Relaxed structures from a DFT study of interstitial C at the coincidence interface of NiAl(110) with Si-terminated 3C-SiC(111)

They can include metastable forms and reference structures, such as a clean host or a free molecule. Learned potentials proposed many of the starting structures, and made any amorphous part.

A periodic cell (Al60C57Ni60Si56), relaxed in r2SCAN with the first 48 atoms held:
233
Lattice="0 8.0993 0 -14.3177 0 0 -0.8607 0.5559 22.5271" pbc="T T T"
Ni -14.124 4.299 0.047
Ni -2.781 4.528 0.047
Al -9.763 6.338 0.011
Al -7.002 6.496 0.005
Ni -11.021 0.296 0.065
Ni -5.818 0.423 0.099
Ni -11.247 4.211 0.06
Ni -5.642 4.622 0.052
Ni -8.423 0.362 0.175
Si -0.983 2.911 19.941
Si -4.018 3.498 19.939
Si -2.995 0.574 19.981
Si -6.059 1.154 20.046
Si -12.248 2.318 19.992
Si -7.07 4.089 19.998
Si -10.185 4.643 19.998
Si -13.252 5.197 19.985
Si -1.98 5.768 19.963
Si -5.034 6.35 19.972
Si -8.126 6.944 19.963
Si -11.228 7.547 19.997
Si -14.271 8.115 19.969
Si -9.154 1.729 20.083
C -5.705 2.917 20.533
C -12.92 6.954 20.512
C -13.958 1.771 20.632
C -2.678 2.324 20.575
C -11.867 4.051 20.627
C -14.94 4.632 20.563
C -3.672 5.217 20.558
C -6.752 5.821 20.614
C -9.829 6.373 20.64
C -1.64 7.537 20.566
C -7.776 0.564 20.729
C -10.888 1.192 20.685
C -8.787 3.513 20.653
C -4.682 8.102 20.661
Ni -14.864 0.825 22.399
Ni -3.714 1.017 22.411
Al -13.605 2.851 22.443
Al -10.721 2.905 22.385
Al -2.242 3.004 22.447
Ni -9.293 4.966 22.406
Al -13.447 6.874 22.447
Al -7.948 3.015 22.503
Al -5.167 3.062 22.468
Al -2.092 6.977 22.46
Al -5.022 7.127 22.519
Al -1.264 0.358 1.836
Al -12.675 0.309 1.904
Al -4.166 0.402 1.938
Ni -14.164 2.349 1.922
Ni -5.638 2.429 1.936
Ni -2.766 2.408 1.878
Ni -14.092 6.404 1.861
Ni -11.231 6.373 1.925
Ni -2.682 6.448 1.932
Ni -11.255 2.308 1.972
Ni -8.457 2.37 1.973
Al -12.688 4.353 1.979
Al -9.828 4.365 1.989
Al -7.034 4.421 1.994
Al -4.169 4.44 1.985
Al -1.267 4.4 1.953
Ni -8.409 6.435 2.026
Ni -5.585 6.485 2.024
Al -9.831 0.323 2.091
Al -7.029 0.376 2.109
Ni -14.133 0.342 3.879
Ni -2.671 0.306 3.887
Al -1.278 2.34 3.941
Al -1.216 6.409 3.932
Ni -11.292 0.337 4.012
Ni -5.539 0.31 4.012
Al -12.711 2.339 3.977
Al -9.842 2.348 4.043
Al -6.988 2.357 4.042
Al -4.116 2.354 3.97
Ni -14.127 4.358 3.968
Ni -11.276 4.358 4.008
Ni -8.424 4.374 4.014
Ni -5.563 4.393 3.988
Ni -2.677 4.393 3.966
Al -12.7 6.395 3.972
Al -9.863 6.384 4.038
Al -4.103 6.408 3.982
Ni -8.427 0.31 4.117
Al -6.992 6.394 4.053
Al -1.229 0.3 5.922
Al -12.737 0.296 5.984
Al -6.941 0.296 6.049
Al -4.057 0.297 5.963
Ni -14.152 2.336 5.988
Ni -11.291 2.325 6.049
Ni -5.474 2.299 6.024
Ni -2.659 2.335 6.032
Al -6.965 4.338 6.037
Al -4.105 4.337 5.978
Al -1.235 4.343 5.951
Al -12.697 4.354 6.02
Ni -14.133 6.353 6.011
Ni -5.514 6.37 6.022
Ni -2.635 6.351 5.98
Al -9.863 0.298 6.065
Ni -8.414 2.302 6.091
Al -9.848 4.345 6.059
Ni -11.296 6.377 6.063
Ni -8.42 6.373 6.068
Ni -2.639 4.359 7.938
Ni -2.61 8.292 7.937
Ni -5.427 0.229 8.002
Ni -14.163 0.308 7.994
Ni -11.325 0.316 8.007
Ni -8.378 0.302 8.047
Al -12.769 2.319 8.022
Al -6.841 2.305 7.99
Ni -14.178 4.317 7.976
Ni -5.472 4.337 8.039
Al -4.032 6.332 7.998
Al -1.182 6.35 8.048
Al -6.937 6.352 8.05
Al -9.835 2.304 8.137
Al -4.028 2.279 8.103
Al -1.283 2.292 8.064
Ni -11.281 4.314 8.117
Ni -8.402 4.363 8.071
Al -12.722 6.363 8.095
Al -9.867 6.365 8.098
Al -12.769 0.262 10.018
Al -9.863 0.257 10.017
Al -1.264 0.275 10.025
Ni -8.024 2.301 9.953
Al -4.036 4.298 9.996
Al -1.288 4.293 10.008
Al -12.79 4.367 10.015
Ni -5.375 6.339 10.002
Ni -2.563 6.268 10.039
Al -6.838 8.29 10.02
Al -3.993 8.33 10.005
Ni -14.239 2.349 10.093
Ni -11.595 2.305 10.123
Al -9.811 4.222 10.103
Al -6.884 4.406 10.059
Ni -8.363 6.446 10.066
Ni -5.46 2.198 10.165
Ni -11.293 6.443 10.203
Ni -14.12 6.365 10.287
C -9.737 2.144 10.697
Ni -2.732 2.256 10.847
Si -2.088 5.791 12.327
Si -5.16 6.349 12.322
Si -6.136 1.194 12.401
Si -12.249 2.289 12.366
Si -0.972 2.862 12.397
Si -13.331 5.248 12.418
Si -8.209 6.924 12.373
Si -11.238 7.466 12.444
Si -14.303 8.023 12.434
Si -3.063 0.547 12.485
Si -9.274 1.802 12.493
Si -4.126 3.44 12.477
Si -7.187 4.051 12.508
Si -10.231 4.673 12.507
C -7.863 0.607 13.009
C -13.953 1.697 13.033
C -11.95 4.051 13.044
C -0.707 4.623 13.022
C -3.773 5.205 13.021
C -4.784 8.091 13.032
C -10.926 1.131 13.104
C -2.711 2.307 13.053
C -5.808 2.896 13.115
C -6.829 5.808 13.085
C -9.868 6.383 13.14
C -12.935 6.937 13.126
C -1.699 7.498 13.066
C -8.873 3.499 13.157
Si -7.834 0.589 14.94
Si -13.958 1.721 14.943
Si -0.681 4.622 14.927
Si -3.75 5.206 14.926
Si -4.767 8.093 14.936
Si -10.905 1.148 14.981
Si -2.712 2.31 14.96
Si -5.791 2.891 14.995
Si -8.852 3.485 15.018
Si -11.925 4.047 14.954
Si -6.809 5.798 14.96
Si -9.862 6.376 15.001
Si -12.932 6.936 14.993
Si -1.69 7.506 14.954
C -2.375 4.056 15.546
C -12.598 0.581 15.602
C -1.347 1.156 15.557
C -4.412 1.732 15.573
C -7.487 2.316 15.617
C -10.558 2.895 15.609
C -13.626 3.469 15.554
C -5.439 4.642 15.578
C -8.497 5.226 15.62
C -11.563 5.785 15.601
C -14.639 6.358 15.572
C -3.395 6.944 15.556
C -6.463 7.541 15.572
C -9.52 8.121 15.608
Si -2.358 4.061 17.438
Si -12.59 0.583 17.482
Si -1.34 1.16 17.45
Si -4.403 1.735 17.472
Si -7.467 2.314 17.514
Si -10.539 2.896 17.505
Si -13.611 3.477 17.451
Si -5.42 4.639 17.465
Si -8.483 5.213 17.492
Si -11.557 5.783 17.486
Si -14.626 6.363 17.465
Si -3.376 6.947 17.453
Si -6.44 7.537 17.467
Si -9.509 8.119 17.493
C -3.035 0.587 18.082
C -6.1 1.157 18.128
C -12.247 2.324 18.107
C -0.993 2.903 18.054
C -4.046 3.485 18.051
C -7.116 4.066 18.104
C -10.181 4.638 18.114
C -13.253 5.205 18.079
C -2.006 5.798 18.062
C -5.074 6.387 18.08
C -8.139 6.965 18.099
C -11.203 7.537 18.107
C -14.291 8.12 18.077
C -9.168 1.747 18.166

A periodic cell (Al60C57Ni60Si56), relaxed in r2SCAN with the first 48 atoms held:
233
Lattice="0 8.0993 0 -14.3177 0 0 -0.8607 0.5559 22.5271" pbc="T T T"
Ni -14.124 4.299 0.047
Ni -2.781 4.528 0.047
Al -9.763 6.338 0.011
Al -7.002 6.496 0.005
Ni -11.021 0.296 0.065
Ni -5.818 0.423 0.099
Ni -11.247 4.211 0.06
Ni -5.642 4.622 0.052
Ni -8.423 0.362 0.175
Si -0.983 2.911 19.941
Si -4.018 3.498 19.939
Si -2.995 0.574 19.981
Si -6.059 1.154 20.046
Si -12.248 2.318 19.992
Si -7.07 4.089 19.998
Si -10.185 4.643 19.998
Si -13.252 5.197 19.985
Si -1.98 5.768 19.963
Si -5.034 6.35 19.972
Si -8.126 6.944 19.963
Si -11.228 7.547 19.997
Si -14.271 8.115 19.969
Si -9.154 1.729 20.083
C -5.705 2.917 20.533
C -12.92 6.954 20.512
C -13.958 1.771 20.632
C -2.678 2.324 20.575
C -11.867 4.051 20.627
C -14.94 4.632 20.563
C -3.672 5.217 20.558
C -6.752 5.821 20.614
C -9.829 6.373 20.64
C -1.64 7.537 20.566
C -7.776 0.564 20.729
C -10.888 1.192 20.685
C -8.787 3.513 20.653
C -4.682 8.102 20.661
Ni -14.864 0.825 22.399
Ni -3.714 1.017 22.411
Al -13.605 2.851 22.443
Al -10.721 2.905 22.385
Al -2.242 3.004 22.447
Ni -9.293 4.966 22.406
Al -13.447 6.874 22.447
Al -7.948 3.015 22.503
Al -5.167 3.062 22.468
Al -2.092 6.977 22.46
Al -5.022 7.127 22.519
Al -1.28 0.359 1.842
Al -12.695 0.31 1.906
Al -4.177 0.404 1.94
Ni -14.182 2.346 1.931
Ni -5.644 2.432 1.938
Ni -2.777 2.41 1.884
Ni -14.108 6.398 1.867
Ni -11.244 6.376 1.926
Ni -2.694 6.452 1.933
Ni -11.276 2.309 1.973
Ni -8.472 2.364 1.974
Al -12.702 4.353 1.98
Al -9.843 4.366 1.986
Al -7.049 4.422 1.986
Al -4.177 4.442 1.987
Al -1.285 4.4 1.959
Ni -8.423 6.437 2.022
Ni -5.598 6.486 2.018
Al -9.849 0.324 2.087
Al -7.038 0.379 2.099
Ni -14.168 0.341 3.892
Ni -2.7 0.316 3.899
Al -1.252 6.414 3.942
Ni -11.328 0.342 4.003
Ni -5.573 0.317 4.005
Al -12.75 2.344 3.984
Al -1.304 2.348 3.961
Al -9.873 2.354 4.035
Al -7.008 2.367 4.033
Al -4.155 2.359 3.984
Ni -14.159 4.378 3.971
Ni -11.307 4.352 4.001
Ni -8.448 4.374 4.002
Ni -5.593 4.401 3.98
Ni -2.709 4.394 3.985
Al -12.723 6.401 3.974
Al -9.887 6.387 4.032
Al -7.024 6.398 4.041
Al -4.136 6.413 3.978
Ni -8.445 0.33 4.088
Al -1.267 0.31 5.95
Al -12.778 0.31 6.008
Al -9.895 0.308 6.027
Al -6.986 0.306 6.035
Al -4.128 0.304 5.956
Ni -11.335 2.336 6.033
Ni -2.723 2.336 6.041
Ni -14.183 2.361 6.017
Al -7.013 4.339 6.034
Al -4.164 4.336 5.984
Al -12.74 4.366 6.027
Al -9.879 4.358 6.047
Al -1.277 4.35 5.981
Ni -14.165 6.377 5.99
Ni -5.576 6.369 6.013
Ni -2.708 6.359 5.974
Ni -8.432 2.31 6.063
Ni -5.558 2.307 6.068
Ni -11.318 6.389 6.053
Ni -8.45 6.393 6.059
Ni -2.73 0.201 7.912
Ni -5.525 0.237 8.002
Ni -11.301 0.346 7.995
Ni -8.427 0.294 8.011
Al -1.335 2.294 8.043
Ni -2.733 4.339 7.955
Al -6.992 6.343 8.045
Al -4.134 6.323 8.002
Al -1.3 6.337 7.981
Ni -14.213 0.276 8.055
Al -12.787 2.319 8.051
Al -9.876 2.334 8.056
Al -6.977 2.295 8.108
Al -4.115 2.267 8.139
Ni -14.216 4.327 8.067
Ni -11.335 4.334 8.09
Ni -8.43 4.325 8.085
Ni -5.557 4.305 8.05
Al -12.713 6.369 8.056
Al -9.876 6.365 8.088
Ni -14.221 6.361 9.935
Al -12.48 0.295 10.025
Al -9.811 0.285 10.036
Al -1.644 0.331 9.986
Ni -11.393 2.382 10.034
Al -7.003 4.335 10.048
Al -4.146 4.281 10.007
Al -1.349 4.257 10.022
Ni -2.686 6.23 10.025
Ni -5.489 6.323 10.021
Al -6.981 8.344 10.035
Al -4.199 8.32 10.047
Ni -14.321 2.219 10.107
Ni -8.51 2.236 10.087
Al -12.801 4.345 10.066
Al -9.857 4.348 10.054
Ni -8.355 6.433 10.076
Ni -5.593 2.182 10.236
Ni -11.194 6.424 10.207
C -14.228 8.189 10.705
Ni -2.891 2.293 10.88
Si -12.177 2.323 12.339
Si -2.057 5.807 12.33
Si -5.13 6.343 12.332
Si -6.088 1.178 12.422
Si -9.134 1.745 12.372
Si -0.942 2.878 12.398
Si -13.266 5.226 12.438
Si -8.161 6.897 12.384
Si -11.201 7.45 12.431
Si -3.033 0.554 12.503
Si -4.105 3.457 12.506
Si -7.148 4.04 12.498
Si -10.203 4.65 12.495
Si -14.259 8.097 12.516
C -7.789 0.564 13.04
C -10.842 1.134 13.025
C -0.67 4.641 13.014
C -3.74 5.216 13.034
C -4.742 8.083 13.043
C -13.896 1.749 13.065
C -2.677 2.318 13.056
C -5.78 2.89 13.129
C -8.841 3.465 13.109
C -11.899 4.052 13.084
C -6.79 5.786 13.092
C -9.833 6.366 13.133
C -12.91 6.939 13.109
C -1.659 7.514 13.071
Si -7.796 0.572 14.947
Si -10.857 1.151 14.939
Si -0.65 4.631 14.926
Si -3.722 5.21 14.936
Si -4.738 8.087 14.948
Si -13.92 1.747 14.953
Si -2.686 2.314 14.964
Si -5.769 2.886 15.005
Si -8.83 3.464 14.992
Si -11.893 4.047 14.971
Si -6.781 5.787 14.966
Si -9.835 6.367 14.995
Si -12.901 6.934 14.98
Si -1.666 7.51 14.958
C -2.347 4.059 15.546
C -12.558 0.586 15.578
C -1.317 1.163 15.556
C -4.388 1.73 15.576
C -7.464 2.307 15.615
C -10.528 2.887 15.603
C -13.599 3.484 15.572
C -5.412 4.637 15.585
C -8.474 5.209 15.606
C -11.537 5.787 15.606
C -14.612 6.365 15.571
C -3.367 6.945 15.567
C -6.431 7.528 15.583
C -9.492 8.114 15.597
Si -1.323 1.163 17.45
Si -2.34 4.062 17.439
Si -12.566 0.586 17.468
Si -4.387 1.733 17.475
Si -7.454 2.311 17.513
Si -10.521 2.89 17.501
Si -13.595 3.483 17.459
Si -5.404 4.636 17.469
Si -8.47 5.204 17.485
Si -11.541 5.785 17.488
Si -14.607 6.366 17.464
Si -3.359 6.947 17.459
Si -6.424 7.531 17.472
Si -9.495 8.117 17.487
C -3.02 0.588 18.083
C -6.087 1.154 18.128
C -12.232 2.325 18.104
C -0.98 2.905 18.057
C -4.031 3.483 18.052
C -7.103 4.063 18.103
C -10.168 4.634 18.112
C -13.239 5.21 18.084
C -1.99 5.799 18.063
C -5.059 6.384 18.084
C -8.128 6.959 18.094
C -11.189 7.538 18.106
C -14.272 8.124 18.072
C -9.154 1.743 18.165

A periodic cell (Al60C57Ni60Si56), relaxed in r2SCAN with the first 48 atoms held:
233
Lattice="0 8.0993 0 -14.3177 0 0 -0.8607 0.5559 22.5271" pbc="T T T"
Ni -14.124 4.299 0.047
Ni -2.781 4.528 0.047
Al -9.763 6.338 0.011
Al -7.002 6.496 0.005
Ni -11.021 0.296 0.065
Ni -5.818 0.423 0.099
Ni -11.247 4.211 0.06
Ni -5.642 4.622 0.052
Ni -8.423 0.362 0.175
Si -0.983 2.911 19.941
Si -4.018 3.498 19.939
Si -2.995 0.574 19.981
Si -6.059 1.154 20.046
Si -12.248 2.318 19.992
Si -7.07 4.089 19.998
Si -10.185 4.643 19.998
Si -13.252 5.197 19.985
Si -1.98 5.768 19.963
Si -5.034 6.35 19.972
Si -8.126 6.944 19.963
Si -11.228 7.547 19.997
Si -14.271 8.115 19.969
Si -9.154 1.729 20.083
C -5.705 2.917 20.533
C -12.92 6.954 20.512
C -13.958 1.771 20.632
C -2.678 2.324 20.575
C -11.867 4.051 20.627
C -14.94 4.632 20.563
C -3.672 5.217 20.558
C -6.752 5.821 20.614
C -9.829 6.373 20.64
C -1.64 7.537 20.566
C -7.776 0.564 20.729
C -10.888 1.192 20.685
C -8.787 3.513 20.653
C -4.682 8.102 20.661
Ni -14.864 0.825 22.399
Ni -3.714 1.017 22.411
Al -13.605 2.851 22.443
Al -10.721 2.905 22.385
Al -2.242 3.004 22.447
Ni -9.293 4.966 22.406
Al -13.447 6.874 22.447
Al -7.948 3.015 22.503
Al -5.167 3.062 22.468
Al -2.092 6.977 22.46
Al -5.022 7.127 22.519
Al -1.284 0.397 1.844
Al -12.707 0.355 1.911
Al -4.184 0.447 1.942
Ni -14.191 2.393 1.931
Ni -5.649 2.476 1.93
Ni -2.78 2.452 1.89
Ni -14.112 6.445 1.863
Ni -11.255 6.419 1.929
Ni -2.702 6.493 1.946
Ni -11.288 2.352 1.97
Ni -8.479 2.413 1.961
Al -12.716 4.405 1.978
Al -9.85 4.414 1.982
Al -7.049 4.47 1.993
Al -4.189 4.491 1.992
Al -1.284 4.452 1.956
Ni -8.429 6.487 2.028
Ni -5.602 6.53 2.024
Al -9.859 0.38 2.081
Al -7.039 0.434 2.103
Ni -2.712 0.438 3.911
Ni -14.189 0.455 3.903
Al -1.315 2.456 3.948
Ni -5.568 0.421 4.022
Ni -11.339 0.457 4.006
Al -12.759 2.456 3.976
Al -9.882 2.469 4.024
Al -7.025 2.48 4.026
Al -4.179 2.471 3.986
Ni -14.185 4.478 3.983
Ni -11.321 4.471 3.985
Ni -8.467 4.499 3.994
Ni -5.594 4.524 4.008
Ni -2.716 4.493 3.97
Al -12.751 6.51 3.976
Al -9.911 6.501 4.028
Al -7.034 6.516 4.045
Al -4.129 6.527 4
Al -1.27 6.525 3.966
Ni -8.475 0.437 4.075
Al -12.791 0.479 5.982
Al -9.918 0.486 6.031
Al -7.024 0.481 6.007
Al -4.113 0.483 6.006
Al -1.318 0.477 5.995
Ni -14.213 2.517 5.984
Ni -11.342 2.506 6.021
Ni -2.722 2.523 5.987
Al -12.763 4.54 6.011
Al -9.906 4.525 6.027
Al -7.049 4.517 6.019
Al -4.154 4.522 6.003
Al -1.305 4.535 6.008
Ni -14.195 6.547 6.035
Ni -2.707 6.537 6.032
Ni -8.495 6.567 6.047
Ni -5.577 6.556 6.024
Ni -8.458 2.486 6.067
Ni -5.599 2.498 6.069
Ni -11.354 6.573 6.05
Ni -5.607 0.43 7.948
Ni -8.448 0.506 8.007
Ni -14.186 0.565 7.99
Ni -11.354 0.551 7.998
Al -4.191 2.542 8.031
Al -1.328 2.541 8.021
Al -12.79 2.561 8.014
Ni -14.215 4.562 8.027
Ni -5.609 4.597 7.982
Al -7.05 6.569 8.022
Al -4.155 6.576 8.034
Ni -2.752 0.5 8.126
Al -9.902 2.539 8.078
Ni -8.478 4.542 8.06
Ni -11.346 4.555 8.057
Ni -2.754 4.564 8.081
Al -12.773 6.601 8.095
Al -9.923 6.588 8.066
Al -1.263 6.596 8.082
Al -6.994 2.526 8.151
Al -9.909 0.533 10.03
Al -1.035 0.5 10.048
Al -12.713 0.552 10.018
Al -4.58 0.69 10.028
Ni -11.459 2.541 10.047
Ni -2.771 2.513 10.022
Ni -14.273 2.657 10.031
Al -4.236 4.546 10.033
Al -12.758 4.599 10.019
Al -9.921 4.6 10.045
Al -7.068 4.611 10
Ni -8.439 6.646 10.043
Ni -5.586 6.566 10.012
Al -7.121 0.517 10.057
Al -1.333 4.62 10.062
Ni -2.735 6.615 10.057
Ni -11.285 6.72 10.138
Ni -8.545 2.471 10.156
Ni -14.017 6.629 10.333
C -2.823 0.472 10.687
Ni -5.871 2.682 10.917
Si -12.179 2.272 12.333
Si -0.919 2.833 12.325
Si -5.1 6.31 12.321
Si -9.123 1.703 12.398
Si -4.017 3.386 12.436
Si -13.274 5.212 12.449
Si -2.028 5.762 12.393
Si -8.167 6.85 12.356
Si -11.191 7.418 12.41
Si -2.964 0.499 12.503
Si -6.075 1.057 12.538
Si -7.143 3.97 12.509
Si -10.19 4.588 12.492
Si -14.241 7.962 12.457
C -10.831 1.098 13.028
C -13.89 1.66 13.004
C -2.637 2.261 13.046
C -0.649 4.582 13.035
C -3.726 5.154 13.021
C -7.79 0.5 13.06
C -5.736 2.827 13.09
C -8.825 3.417 13.122
C -11.902 4.01 13.061
C -6.777 5.73 13.05
C -9.828 6.316 13.119
C -12.867 6.896 13.146
C -1.632 7.448 13.123
C -4.69 8.024 13.069
Si -10.849 1.116 14.939
Si -13.913 1.689 14.922
Si -2.661 2.28 14.945
Si -0.637 4.589 14.935
Si -3.708 5.166 14.93
Si -6.771 5.746 14.948
Si -7.792 0.528 14.964
Si -5.743 2.847 14.993
Si -8.818 3.428 15.002
Si -11.888 4.012 14.96
Si -9.829 6.329 14.985
Si -12.885 6.901 15.001
Si -1.637 7.464 14.982
Si -4.714 8.044 14.961
C -12.546 0.556 15.582
C -1.301 1.125 15.559
C -4.372 1.697 15.571
C -7.444 2.272 15.606
C -10.519 2.855 15.598
C -13.587 3.433 15.557
C -2.336 4.025 15.551
C -5.404 4.598 15.569
C -8.462 5.177 15.6
C -11.523 5.748 15.608
C -14.59 6.322 15.592
C -3.351 6.901 15.574
C -6.419 7.486 15.578
C -9.487 8.078 15.598
Si -1.312 1.143 17.447
Si -2.333 4.042 17.439
Si -12.561 0.567 17.47
Si -4.378 1.715 17.472
Si -7.443 2.29 17.512
Si -10.516 2.871 17.499
Si -13.588 3.456 17.452
Si -5.399 4.614 17.464
Si -8.462 5.186 17.482
Si -11.533 5.761 17.489
Si -14.597 6.341 17.474
Si -3.35 6.923 17.463
Si -6.417 7.507 17.471
Si -9.492 8.095 17.488
C -3.013 0.57 18.081
C -6.08 1.135 18.125
C -12.225 2.307 18.105
C -0.973 2.887 18.057
C -4.026 3.466 18.051
C -7.097 4.046 18.1
C -10.16 4.616 18.111
C -13.229 5.185 18.085
C -1.983 5.78 18.068
C -5.054 6.363 18.082
C -8.123 6.942 18.093
C -11.184 7.519 18.107
C -14.265 8.105 18.075
C -9.147 1.726 18.16

A periodic cell (Al60C57Ni60Si56), relaxed in r2SCAN with the first 48 atoms held:
233
Lattice="0 8.0993 0 -14.3177 0 0 -0.8607 0.5559 22.5271" pbc="T T T"
Ni -14.124 4.299 0.047
Ni -2.781 4.528 0.047
Al -9.763 6.338 0.011
Al -7.002 6.496 0.005
Ni -11.021 0.296 0.065
Ni -5.818 0.423 0.099
Ni -11.247 4.211 0.06
Ni -5.642 4.622 0.052
Ni -8.423 0.362 0.175
Si -0.983 2.911 19.941
Si -4.018 3.498 19.939
Si -2.995 0.574 19.981
Si -6.059 1.154 20.046
Si -12.248 2.318 19.992
Si -7.07 4.089 19.998
Si -10.185 4.643 19.998
Si -13.252 5.197 19.985
Si -1.98 5.768 19.963
Si -5.034 6.35 19.972
Si -8.126 6.944 19.963
Si -11.228 7.547 19.997
Si -14.271 8.115 19.969
Si -9.154 1.729 20.083
C -5.705 2.917 20.533
C -12.92 6.954 20.512
C -13.958 1.771 20.632
C -2.678 2.324 20.575
C -11.867 4.051 20.627
C -14.94 4.632 20.563
C -3.672 5.217 20.558
C -6.752 5.821 20.614
C -9.829 6.373 20.64
C -1.64 7.537 20.566
C -7.776 0.564 20.729
C -10.888 1.192 20.685
C -8.787 3.513 20.653
C -4.682 8.102 20.661
Ni -14.864 0.825 22.399
Ni -3.714 1.017 22.411
Al -13.605 2.851 22.443
Al -10.721 2.905 22.385
Al -2.242 3.004 22.447
Ni -9.293 4.966 22.406
Al -13.447 6.874 22.447
Al -7.948 3.015 22.503
Al -5.167 3.062 22.468
Al -2.092 6.977 22.46
Al -5.022 7.127 22.519
Al -1.294 0.363 1.844
Al -12.715 0.315 1.908
Al -4.193 0.408 1.941
Ni -14.197 2.355 1.92
Ni -5.662 2.438 1.938
Ni -2.792 2.419 1.88
Ni -14.119 6.408 1.86
Ni -11.263 6.381 1.93
Ni -2.707 6.461 1.931
Ni -11.295 2.315 1.968
Ni -8.493 2.368 1.968
Al -12.722 4.361 1.976
Al -9.863 4.371 1.985
Al -7.072 4.427 1.98
Al -4.195 4.448 1.983
Al -1.295 4.409 1.953
Ni -8.449 6.442 2.02
Ni -5.617 6.491 2.015
Al -9.87 0.331 2.086
Al -7.058 0.385 2.099
Ni -2.733 0.32 3.911
Ni -14.199 0.363 3.9
Al -1.34 2.352 3.939
Al -1.273 6.419 3.94
Ni -5.611 0.321 4.009
Ni -11.364 0.352 4.004
Al -12.78 2.351 3.975
Al -9.908 2.364 4.03
Al -7.05 2.376 4.027
Al -4.193 2.364 3.976
Ni -14.193 4.372 3.968
Ni -11.343 4.361 3.99
Ni -8.492 4.384 3.997
Ni -5.635 4.413 3.969
Ni -2.74 4.394 3.965
Al -12.764 6.409 3.981
Al -9.934 6.397 4.039
Al -7.078 6.409 4.025
Al -4.165 6.419 3.973
Ni -8.495 0.338 4.09
Al -1.32 0.307 5.946
Al -12.828 0.316 6.005
Al -9.958 0.32 6.041
Al -7.044 0.322 6.035
Al -4.172 0.312 5.958
Ni -14.246 2.345 5.993
Ni -11.374 2.342 6.025
Ni -2.765 2.323 6.02
Al -4.216 4.343 5.958
Al -12.786 4.37 6.004
Al -9.933 4.376 6.039
Al -7.074 4.354 6.027
Al -1.333 4.353 5.957
Ni -14.211 6.371 6.031
Ni -5.66 6.385 5.962
Ni -2.731 6.363 5.966
Ni -8.49 2.321 6.066
Ni -5.62 2.319 6.056
Ni -11.387 6.405 6.082
Ni -8.517 6.414 6.064
Ni -2.762 0.256 7.944
Ni -2.79 4.377 7.929
Al -4.254 6.36 7.867
Ni -14.304 0.329 8.049
Ni -8.486 0.323 8.012
Ni -5.587 0.283 7.998
Ni -11.404 0.367 8.017
Al -12.868 2.341 8.021
Ni -14.274 4.316 7.959
Ni -5.62 4.324 8.032
Al -7.068 6.372 8.035
Al -1.331 6.36 8.044
Al -7.045 2.327 8.107
Al -4.18 2.31 8.084
Al -1.409 2.309 8.062
Al -9.96 2.351 8.06
Ni -8.513 4.344 8.082
Ni -11.407 4.354 8.059
Al -12.828 6.401 8.119
Al -9.959 6.399 8.101
Ni -3.084 6.415 9.843
Al -1.399 4.298 9.936
Al -9.94 0.341 10.038
Al -7.061 0.302 10.037
Al -12.796 0.379 10.014
Al -4.222 0.361 10.034
Ni -11.517 2.363 10.029
Al -4.231 4.283 9.975
Al -12.829 4.362 10.014
Al -9.955 4.387 10.046
Al -7.085 4.386 10.029
Ni -5.554 6.393 9.987
Ni -8.593 2.262 10.073
Ni -14.388 2.352 10.094
Ni -8.436 6.481 10.075
Al -1.391 8.243 10.075
Ni -11.34 6.531 10.202
Ni -5.655 2.244 10.261
Ni -13.94 6.448 10.441
C -1.48 6.109 10.723
Ni -2.752 2.247 10.788
Si -12.145 2.3 12.33
Si -5.062 6.355 12.307
Si -6.042 1.176 12.421
Si -9.095 1.74 12.364
Si -0.893 2.874 12.386
Si -8.118 6.892 12.373
Si -11.158 7.441 12.426
Si -2.975 0.568 12.503
Si -4.023 3.455 12.472
Si -7.095 4.032 12.482
Si -10.156 4.631 12.491
Si -13.224 5.228 12.469
Si -1.915 5.812 12.494
Si -14.196 8.032 12.487
C -7.746 0.56 13.03
C -10.803 1.126 13.019
C -13.855 1.711 13.027
C -3.657 5.225 13.009
C -4.691 8.088 13.036
C -2.621 2.322 13.065
C -5.713 2.893 13.109
C -8.789 3.456 13.104
C -11.861 4.036 13.072
C -0.592 4.607 13.093
C -6.731 5.783 13.067
C -9.79 6.352 13.126
C -1.605 7.542 13.132
C -12.842 6.928 13.158
Si -7.762 0.569 14.94
Si -10.822 1.144 14.935
Si -13.885 1.727 14.945
Si -3.679 5.211 14.931
Si -4.702 8.089 14.943
Si -2.647 2.316 14.972
Si -5.725 2.885 14.992
Si -8.79 3.458 14.985
Si -11.857 4.036 14.967
Si -0.599 4.612 14.969
Si -6.741 5.784 14.951
Si -9.8 6.358 14.99
Si -12.863 6.93 15.015
Si -1.622 7.528 14.998
C -12.523 0.583 15.587
C -1.28 1.173 15.576
C -4.353 1.729 15.575
C -7.425 2.303 15.605
C -10.492 2.88 15.597
C -13.555 3.462 15.582
C -2.313 4.06 15.559
C -5.373 4.637 15.573
C -8.436 5.205 15.598
C -11.5 5.775 15.61
C -14.577 6.361 15.594
C -3.334 6.947 15.568
C -6.398 7.525 15.574
C -9.459 8.108 15.591
Si -2.323 4.062 17.447
Si -12.545 0.585 17.475
Si -1.301 1.167 17.462
Si -4.369 1.732 17.474
Si -7.431 2.308 17.508
Si -10.498 2.887 17.498
Si -13.569 3.473 17.466
Si -5.383 4.635 17.463
Si -8.447 5.202 17.479
Si -11.517 5.778 17.491
Si -14.587 6.364 17.478
Si -3.342 6.947 17.462
Si -6.405 7.529 17.468
Si -9.475 8.113 17.483
C -3.003 0.588 18.084
C -6.07 1.152 18.125
C -12.21 2.321 18.11
C -0.961 2.907 18.063
C -4.016 3.482 18.053
C -7.084 4.061 18.099
C -10.147 4.63 18.111
C -13.219 5.204 18.086
C -1.975 5.799 18.067
C -5.043 6.382 18.082
C -8.11 6.957 18.091
C -11.171 7.534 18.106
C -14.254 8.124 18.077
C -9.135 1.74 18.161
